Relaxed structures: F-43m GaN(110) on Fm-3m Xe(110)

2 cells of GaN(110) on 1 of Xe(110), with [001] along [1-10]; the film is strained by −3.7% and −3.7% in the plane and +2.4% along its normal. The learned potential PET-MAD placed the film on the substrate, for up to three pairs of terminations. DFT then relaxed up to 6 Å on each side of the interface, with the rest of the substrate held and the rest of the film rigid, and the same atoms of each slab alone.

The interface (24 Ga, 24 N and 9 Xe atoms), relaxed in r2SCAN+rVV10:
57
Lattice="4.3282 0 0 0 6.1209 0 0 0 51.2" pbc="T T F"
Xe 4.308 0.002 6.522
Xe 2.14 3.061 8.779
Xe 4.302 6.117 10.99
Xe 2.164 3.061 13.212
Xe 0 0 15.376
Xe 2.164 3.061 17.54
Xe 0.011 6.096 19.743
Xe 2.183 3.007 22.037
Xe 0.009 6.054 24.002
N 2.344 1.415 26.676
N 2.343 4.471 26.673
Ga 1.384 2.943 26.923
Ga 1.373 6.003 26.892
Ga 3.352 1.411 28.325
Ga 3.351 4.473 28.323
N 0.14 2.943 28.371
N 0.142 6.003 28.359
N 2.319 1.411 29.985
Ga 1.189 2.942 30.005
N 2.319 4.473 29.984
Ga 1.187 6.003 29.998
Ga 3.346 1.411 31.611
N 0.147 2.942 31.62
Ga 3.346 4.473 31.611
N 0.149 6.003 31.617
N 2.314 1.413 33.24
Ga 1.185 2.943 33.24
N 2.314 4.473 33.24
Ga 1.185 6.003 33.24
Ga 3.349 1.412 34.868
N 0.149 2.943 34.868
Ga 3.349 4.473 34.868
N 0.149 6.003 34.868
N 2.314 1.413 36.495
Ga 1.185 2.943 36.495
N 2.314 4.473 36.495
Ga 1.185 6.003 36.495
Ga 3.349 1.412 38.123
N 0.149 2.943 38.123
Ga 3.349 4.473 38.123
N 0.149 6.003 38.123
N 2.314 1.413 39.75
Ga 1.185 2.943 39.751
N 2.314 4.473 39.75
Ga 1.185 6.003 39.751
Ga 3.358 1.412 41.356
N 0.159 2.942 41.38
Ga 3.358 4.473 41.356
N 0.159 6.003 41.38
N 2.309 1.411 42.992
Ga 1.194 2.941 43.037
N 2.309 4.471 42.992
Ga 1.194 6.002 43.037
Ga 3.552 1.41 44.436
Ga 3.552 4.47 44.436
N 0.178 2.94 44.684
N 0.178 6.001 44.684

The strained slab of F-43m GaN(110) alone (24 Ga and 24 N atoms), relaxed in r2SCAN+rVV10:
48
Lattice="4.3282 0 0 0 6.1209 0 0 0 32" pbc="T T F"
N 2.343 1.41 6.989
N 2.343 4.471 6.989
Ga 1.383 2.94 7.229
Ga 1.383 6.001 7.229
Ga 3.351 1.41 8.642
Ga 3.351 4.471 8.642
N 0.141 2.941 8.682
N 0.141 6.001 8.682
N 2.318 1.411 10.301
Ga 1.187 2.941 10.32
N 2.318 4.471 10.301
Ga 1.188 6.001 10.32
Ga 3.345 1.411 11.928
N 0.147 2.941 11.934
Ga 3.345 4.471 11.928
N 0.147 6.001 11.934
N 2.312 1.411 13.555
Ga 1.184 2.941 13.555
N 2.312 4.471 13.555
Ga 1.184 6.002 13.555
Ga 3.348 1.411 15.183
N 0.148 2.941 15.183
Ga 3.348 4.471 15.183
N 0.148 6.002 15.183
N 2.312 1.411 16.81
Ga 1.184 2.941 16.811
N 2.312 4.471 16.81
Ga 1.184 6.002 16.811
Ga 3.348 1.411 18.438
N 0.148 2.941 18.438
Ga 3.348 4.471 18.438
N 0.148 6.002 18.438
N 2.312 1.411 20.065
Ga 1.184 2.941 20.066
N 2.312 4.471 20.065
Ga 1.184 6.002 20.066
Ga 3.357 1.411 21.671
N 0.157 2.941 21.695
Ga 3.357 4.471 21.671
N 0.157 6.001 21.695
N 2.307 1.409 23.307
N 2.307 4.47 23.307
Ga 1.192 2.94 23.352
Ga 1.192 6 23.352
Ga 3.551 1.408 24.751
Ga 3.551 4.469 24.751
N 0.176 2.939 24.999
N 0.176 5.999 24.999
